Relaxed structures: Fm-3m Pb(110) on P63/mmc Al5C3N(0001)

6 cells of Pb(110) on 11 of Al5C3N(0001), with [1-1-1] along [5-4-10]; the film is strained by +3.6% and −2.9% in the plane and −0.4% along its normal. The learned potential PET-MAD placed the film on the substrate, for up to three pairs of terminations. DFT then relaxed up to 6 Å on each side of the interface, with the rest of the substrate held and the rest of the film rigid, and the same atoms of each slab alone.

The interface (Al110C66N22Pb42), relaxed in r2SCAN+rVV10:
240
Lattice="-1.6611 8.6315 0 -11.6279 -2.8772 0 0 0 44.8" pbc="T T F"
N -9.965 -0.003 6.549
N -6.642 -0.003 6.549
N -3.32 -0.003 6.549
N -11.626 2.874 6.549
N -8.303 2.874 6.549
N -4.981 2.874 6.549
N -1.659 2.874 6.549
N -13.287 5.751 6.549
N -9.965 5.751 6.549
N -6.642 5.751 6.549
N -3.32 5.751 6.549
Al -9.965 -1.921 6.689
Al -11.627 0.956 6.689
Al -8.304 0.956 6.689
Al -4.982 0.956 6.689
Al -1.66 0.956 6.689
Al -9.965 3.833 6.689
Al -6.643 3.833 6.689
Al -3.321 3.833 6.689
Al -8.304 6.71 6.689
Al -4.982 6.71 6.689
Al -1.66 6.71 6.689
Al -9.965 -0.004 8.58
Al -6.643 -0.004 8.58
Al -3.321 -0.004 8.58
Al -11.627 2.873 8.58
Al -8.304 2.873 8.58
Al -4.982 2.873 8.58
Al -1.66 2.873 8.58
Al -9.965 5.751 8.58
Al -6.643 5.75 8.58
Al -3.321 5.75 8.58
Al -1.66 8.628 8.58
C -9.965 -1.922 8.9
C -11.626 0.955 8.9
C -8.303 0.955 8.9
C -4.981 0.955 8.9
C -1.659 0.955 8.9
C -9.965 3.833 8.9
C -6.642 3.833 8.9
C -3.32 3.833 8.9
C -8.303 6.71 8.9
C -4.981 6.71 8.9
C -1.659 6.71 8.9
Al -9.966 -1.918 10.811
Al -11.628 0.959 10.811
Al -8.305 0.959 10.811
Al -4.983 0.959 10.811
Al -1.661 0.959 10.811
Al -9.966 3.836 10.811
Al -6.644 3.836 10.811
Al -3.322 3.836 10.811
Al -8.305 6.714 10.811
Al -4.983 6.714 10.811
Al -1.661 6.714 10.811
C -9.967 0 11.802
C -6.644 0 11.802
C -3.322 0 11.802
C 0 0 11.802
C -11.628 2.877 11.802
C -8.306 2.877 11.802
C -4.983 2.877 11.802
C -1.661 2.877 11.802
C -9.967 5.754 11.802
C -6.644 5.754 11.802
C -3.322 5.754 11.802
Al -11.628 -0.959 12.793
Al -8.306 -0.959 12.793
Al -4.983 -0.959 12.793
Al -9.967 1.918 12.793
Al -6.644 1.918 12.793
Al -3.322 1.918 12.793
Al -11.628 4.795 12.793
Al -8.306 4.795 12.793
Al -4.983 4.795 12.793
Al -1.661 4.795 12.793
Al -3.322 7.672 12.793
C -11.628 -0.959 14.709
C -8.306 -0.959 14.709
C -4.983 -0.959 14.709
C -9.967 1.918 14.709
C -6.644 1.918 14.709
C -3.322 1.918 14.709
C -11.628 4.795 14.709
C -8.306 4.795 14.709
C -4.983 4.795 14.709
C -1.661 4.795 14.709
C -3.322 7.672 14.709
Al -9.967 0 15.001
Al -6.644 0 15.001
Al -3.322 0 15.001
Al 0 0 15.001
Al -11.628 2.877 15.001
Al -8.306 2.877 15.001
Al -4.983 2.877 15.001
Al -1.661 2.877 15.001
Al -9.967 5.754 15.001
Al -6.644 5.754 15.001
Al -3.322 5.754 15.001
Al -11.628 -0.959 16.991
Al -8.306 -0.959 16.991
Al -4.983 -0.959 16.991
N -9.967 0 16.991
N -6.644 0 16.991
N -3.322 0 16.991
N 0 0 16.991
Al -9.967 1.918 16.991
Al -6.644 1.918 16.991
Al -3.322 1.918 16.991
N -11.628 2.877 16.991
N -8.306 2.877 16.991
N -4.983 2.877 16.991
N -1.661 2.877 16.991
Al -11.628 4.795 16.991
Al -8.306 4.795 16.991
Al -4.983 4.795 16.991
Al -1.661 4.795 16.991
N -9.967 5.754 16.991
N -6.644 5.754 16.991
N -3.322 5.754 16.991
Al -3.322 7.672 16.991
Al -9.967 0 18.981
Al -6.644 0 18.981
Al -3.322 0 18.981
Al 0 0 18.981
Al -11.628 2.877 18.981
Al -8.306 2.877 18.981
Al -4.983 2.877 18.981
Al -1.661 2.877 18.981
Al -9.967 5.754 18.981
Al -6.644 5.754 18.981
Al -3.322 5.754 18.981
C -11.628 -0.959 19.273
C -8.306 -0.959 19.273
C -4.983 -0.959 19.273
C -9.967 1.918 19.273
C -6.644 1.918 19.273
C -3.322 1.918 19.273
C -11.628 4.795 19.273
C -8.306 4.795 19.273
C -4.983 4.795 19.273
C -1.661 4.795 19.273
C -3.322 7.672 19.273
Al -11.63 -0.954 21.186
Al -8.3 -0.962 21.189
Al -4.987 -0.963 21.19
Al -9.966 1.913 21.189
Al -6.646 1.92 21.191
Al -3.321 1.915 21.187
Al -11.632 4.794 21.189
Al -8.303 4.796 21.191
Al -4.984 4.791 21.191
Al -1.66 4.799 21.187
Al -3.321 7.672 21.185
C -9.967 0.003 22.18
C -6.645 -0.011 22.19
C -3.323 -0.002 22.172
C -11.631 2.879 22.185
C -8.3 2.876 22.186
C -4.986 2.875 22.186
C -1.659 2.878 22.174
C -6.649 5.749 22.198
C -9.961 5.756 22.187
C -3.32 5.755 22.178
C -1.663 8.629 22.175
Al -9.971 -1.912 23.172
Al -4.979 0.947 23.176
Al -11.63 0.964 23.183
Al -8.307 0.954 23.186
Al -1.662 0.959 23.174
Al -9.968 3.835 23.177
Al -6.642 3.827 23.193
Al -3.315 3.834 23.173
Al -8.309 6.706 23.2
Al -4.978 6.715 23.175
Al -1.669 6.72 23.184
C -9.972 -1.913 25.097
C -4.98 0.944 25.107
C -11.634 0.964 25.123
C -8.305 0.959 25.12
C -1.662 0.962 25.103
C -9.966 3.836 25.105
C -3.315 3.83 25.101
C -4.975 6.71 25.102
C -1.67 6.721 25.132
C -6.641 3.827 25.151
C -8.309 6.709 25.166
Al -11.628 -2.853 25.374
Al -9.971 0 25.391
Al -6.644 0.016 25.393
Al -3.312 -0.011 25.382
Al -11.625 2.891 25.383
Al -8.322 2.87 25.384
Al -4.957 2.859 25.364
Al -1.663 2.872 25.367
Al -10.001 5.742 25.377
Al -3.333 5.736 25.371
Al -6.617 5.759 25.384
Pb -8.409 6.116 28.092
Pb -2.371 7.21 28.15
Pb -6.146 3.551 28.191
Pb -9.228 -0.401 28.337
Pb -3.614 1.185 28.261
Pb -11.697 1.837 28.293
Pb -5.441 6.633 29.428
Pb -0.603 1.694 29.616
Pb -3.077 4.215 29.571
Pb -11.244 5.113 29.638
Pb -8.857 2.714 29.746
Pb -6.357 0.343 29.75
Pb -9.332 -0.417 31.521
Pb -3.405 1.097 31.515
Pb -5.888 3.598 31.549
Pb -8.347 5.925 31.492
Pb -2.617 7.252 31.531
Pb -11.833 1.946 31.55
Pb -6.355 0.348 33.258
Pb -0.541 1.786 33.258
Pb -8.846 2.745 33.258
Pb -3.032 4.184 33.258
Pb -11.338 5.143 33.258
Pb -5.524 6.582 33.258
Pb -9.26 -0.374 34.979
Pb -3.446 1.064 34.979
Pb -11.751 2.023 34.979
Pb -5.938 3.462 34.979
Pb -8.429 5.86 34.979
Pb -2.615 7.298 34.979
Pb -6.358 0.347 36.805
Pb -0.544 1.785 36.805
Pb -8.849 2.744 36.805
Pb -3.036 4.183 36.805
Pb -11.341 5.142 36.805
Pb -5.527 6.58 36.805
Pb -9.257 -0.381 38.278
Pb -3.443 1.057 38.278
Pb -11.748 2.016 38.278
Pb -5.934 3.455 38.278
Pb -8.426 5.853 38.278
Pb -2.612 7.291 38.278

The strained slab of Fm-3m Pb(110) alone (Pb42), relaxed in r2SCAN+rVV10:
42
Lattice="-1.6611 8.6315 0 -11.6279 -2.8772 0 0 0 24" pbc="T T F"
Pb -9.266 -0.369 7.027
Pb -3.451 1.061 7.024
Pb -11.756 2.027 7.03
Pb -5.942 3.46 7.028
Pb -8.432 5.862 7.027
Pb -2.613 7.303 7.028
Pb -6.355 0.351 8.428
Pb -0.542 1.793 8.434
Pb -8.846 2.751 8.441
Pb -3.034 4.188 8.434
Pb -11.333 5.155 8.436
Pb -5.52 6.589 8.432
Pb -9.257 -0.38 10.264
Pb -3.445 1.054 10.261
Pb -11.751 2.017 10.267
Pb -5.933 3.452 10.267
Pb -8.423 5.857 10.265
Pb -2.612 7.288 10.264
Pb -6.359 0.354 12.023
Pb -0.545 1.793 12.023
Pb -8.85 2.752 12.023
Pb -3.037 4.19 12.023
Pb -11.342 5.149 12.023
Pb -5.528 6.588 12.023
Pb -9.264 -0.368 13.743
Pb -3.45 1.071 13.743
Pb -11.756 2.03 13.743
Pb -5.942 3.468 13.743
Pb -8.433 5.866 13.743
Pb -2.619 7.305 13.743
Pb -6.362 0.353 15.569
Pb -0.548 1.792 15.569
Pb -8.854 2.751 15.569
Pb -3.04 4.189 15.569
Pb -11.345 5.148 15.569
Pb -5.531 6.587 15.569
Pb -9.261 -0.375 17.043
Pb -3.447 1.064 17.043
Pb -11.752 2.023 17.043
Pb -5.939 3.461 17.043
Pb -8.43 5.859 17.043
Pb -2.616 7.298 17.043

The interface (Al110C66N22Pb42), relaxed in r2SCAN+rVV10:
240
Lattice="-1.6611 8.6315 0 -11.6279 -2.8772 0 0 0 46.08" pbc="T T F"
Al -9.967 -0.001 7.078
Al -6.645 -0.001 7.078
Al -3.323 -0.001 7.078
Al -0.001 -0.001 7.078
Al -11.629 2.876 7.078
Al -8.306 2.876 7.078
Al -4.984 2.876 7.078
Al -1.662 2.876 7.078
Al -9.967 5.753 7.078
Al -6.645 5.753 7.078
Al -3.323 5.753 7.078
C -11.628 -0.96 7.321
C -8.306 -0.96 7.321
C -4.984 -0.96 7.321
C -9.967 1.917 7.321
C -6.645 1.917 7.321
C -3.323 1.917 7.321
C -11.628 4.794 7.321
C -8.306 4.794 7.321
C -4.984 4.794 7.321
C -1.662 4.794 7.321
C -3.323 7.671 7.321
Al -11.624 -0.961 9.263
Al -8.302 -0.961 9.263
Al -4.98 -0.961 9.263
Al -9.963 1.916 9.263
Al -6.641 1.916 9.263
Al -3.319 1.916 9.263
Al -11.624 4.793 9.263
Al -8.302 4.793 9.263
Al -4.98 4.793 9.263
Al -1.658 4.793 9.263
Al -3.319 7.67 9.263
C -9.966 -0.002 10.27
C -6.644 -0.002 10.27
C -3.321 -0.002 10.27
C -11.627 2.875 10.27
C -8.305 2.875 10.27
C -4.983 2.875 10.27
C -1.66 2.875 10.27
C -9.966 5.753 10.27
C -6.644 5.753 10.27
C -3.322 5.753 10.27
C -1.66 8.63 10.27
Al -9.966 -1.919 11.254
Al -11.627 0.958 11.254
Al -8.305 0.958 11.254
Al -4.983 0.958 11.254
Al -1.661 0.958 11.254
Al -9.966 3.835 11.254
Al -6.644 3.835 11.254
Al -3.322 3.835 11.254
Al -8.305 6.712 11.254
Al -4.983 6.712 11.254
Al -1.661 6.712 11.254
C -9.967 -1.918 13.168
C -11.628 0.959 13.168
C -8.306 0.959 13.168
C -4.983 0.959 13.168
C -1.661 0.959 13.168
C -9.967 3.836 13.168
C -6.644 3.836 13.168
C -3.322 3.836 13.168
C -8.306 6.713 13.168
C -4.983 6.713 13.168
C -1.661 6.713 13.168
Al -9.967 0 13.46
Al -6.644 0 13.46
Al -3.322 0 13.46
Al 0 0 13.46
Al -11.628 2.877 13.46
Al -8.306 2.877 13.46
Al -4.983 2.877 13.46
Al -1.661 2.877 13.46
Al -9.967 5.754 13.46
Al -6.644 5.754 13.46
Al -3.322 5.754 13.46
Al -9.967 -1.918 15.45
N -9.967 0 15.45
N -6.644 0 15.45
N -3.322 0 15.45
N 0 0 15.45
Al -11.628 0.959 15.45
Al -8.306 0.959 15.45
Al -4.983 0.959 15.45
Al -1.661 0.959 15.45
N -11.628 2.877 15.45
N -8.306 2.877 15.45
N -4.983 2.877 15.45
N -1.661 2.877 15.45
Al -9.967 3.836 15.45
Al -6.644 3.836 15.45
Al -3.322 3.836 15.45
N -9.967 5.754 15.45
N -6.644 5.754 15.45
N -3.322 5.754 15.45
Al -8.306 6.713 15.45
Al -4.983 6.713 15.45
Al -1.661 6.713 15.45
Al -9.967 0 17.441
Al -6.644 0 17.441
Al -3.322 0 17.441
Al 0 0 17.441
Al -11.628 2.877 17.441
Al -8.306 2.877 17.441
Al -4.983 2.877 17.441
Al -1.661 2.877 17.441
Al -9.967 5.754 17.441
Al -6.644 5.754 17.441
Al -3.322 5.754 17.441
C -9.967 -1.918 17.733
C -11.628 0.959 17.733
C -8.306 0.959 17.733
C -4.983 0.959 17.733
C -1.661 0.959 17.733
C -9.967 3.836 17.733
C -6.644 3.836 17.733
C -3.322 3.836 17.733
C -8.306 6.713 17.733
C -4.983 6.713 17.733
C -1.661 6.713 17.733
Al -9.967 -1.918 19.648
Al -11.628 0.959 19.648
Al -8.306 0.959 19.648
Al -4.983 0.959 19.648
Al -1.661 0.959 19.648
Al -9.967 3.836 19.648
Al -6.644 3.836 19.648
Al -3.322 3.836 19.648
Al -8.306 6.713 19.648
Al -4.983 6.713 19.648
Al -1.661 6.713 19.648
C -9.967 0 20.64
C -6.644 0 20.64
C -3.322 0 20.64
C 0 0 20.64
C -11.628 2.877 20.64
C -8.306 2.877 20.64
C -4.983 2.877 20.64
C -1.661 2.877 20.64
C -9.967 5.754 20.64
C -6.644 5.754 20.64
C -3.322 5.754 20.64
Al -11.628 -0.959 21.635
Al -8.305 -0.96 21.635
Al -4.984 -0.96 21.634
Al -9.966 1.918 21.636
Al -6.645 1.918 21.634
Al -3.323 1.919 21.635
Al -11.628 4.795 21.635
Al -8.305 4.795 21.634
Al -4.984 4.796 21.634
Al -1.661 4.796 21.635
Al -3.322 7.674 21.635
C -4.983 -0.959 23.548
C -6.645 1.918 23.548
C -8.305 4.795 23.548
C -4.983 4.797 23.549
C -11.628 -0.959 23.551
C -8.306 -0.96 23.55
C -9.967 1.917 23.552
C -3.323 1.921 23.551
C -11.629 4.794 23.551
C -1.662 4.797 23.551
C -3.323 7.675 23.552
Al -9.967 -0.001 23.857
Al -6.644 0 23.859
Al -3.325 0.002 23.856
Al 0.001 0 23.861
Al -11.628 2.877 23.86
Al -8.305 2.878 23.86
Al -4.987 2.879 23.856
Al -1.66 2.879 23.86
Al -9.965 5.752 23.859
Al -6.646 5.755 23.859
Al -3.322 5.757 23.858
Al -11.633 -0.96 25.758
Al -8.298 -0.96 25.753
Al -4.988 -0.962 25.755
Al -9.963 1.922 25.756
Al -6.648 1.912 25.757
Al -3.322 1.927 25.752
Al -11.629 4.797 25.759
Al -8.302 4.791 25.765
Al -4.984 4.801 25.752
Al -1.665 4.794 25.758
Al -3.323 7.676 25.759
N -11.626 -2.876 25.884
N -9.967 0 25.886
N -6.642 -0.002 25.879
N -3.327 0.003 25.884
N -11.628 2.878 25.887
N -8.305 2.874 25.879
N -4.987 2.881 25.88
N -1.66 2.878 25.881
N -9.968 5.753 25.878
N -6.642 5.756 25.879
N -3.324 5.755 25.881
Pb -9.499 -0.689 29.039
Pb -3.545 0.748 29.032
Pb -6.094 3.154 29.048
Pb -11.955 1.722 29.064
Pb -8.651 5.526 29.058
Pb -2.743 6.994 29.074
Pb -6.518 0.039 30.273
Pb -9.024 2.381 30.377
Pb -3.232 3.885 30.439
Pb -5.705 6.305 30.368
Pb -0.707 1.495 30.481
Pb -11.498 4.814 30.492
Pb -9.373 -0.639 32.299
Pb -3.675 0.721 32.298
Pb -11.913 1.727 32.307
Pb -6.135 3.114 32.303
Pb -8.557 5.584 32.297
Pb -2.835 6.966 32.304
Pb -6.531 0.043 34.037
Pb -0.718 1.481 34.037
Pb -9.023 2.44 34.037
Pb -3.209 3.879 34.037
Pb -11.515 4.838 34.037
Pb -5.701 6.276 34.037
Pb -9.437 -0.679 35.758
Pb -3.623 0.759 35.758
Pb -11.928 1.718 35.758
Pb -6.114 3.157 35.758
Pb -8.606 5.554 35.758
Pb -2.792 6.993 35.758
Pb -6.535 0.041 37.583
Pb -0.721 1.48 37.583
Pb -9.026 2.439 37.583
Pb -3.212 3.878 37.583
Pb -11.518 4.837 37.583
Pb -5.704 6.275 37.583
Pb -9.434 -0.687 39.057
Pb -3.619 0.752 39.057
Pb -11.925 1.711 39.057
Pb -6.111 3.15 39.057
Pb -8.603 5.547 39.057
Pb -2.789 6.986 39.057
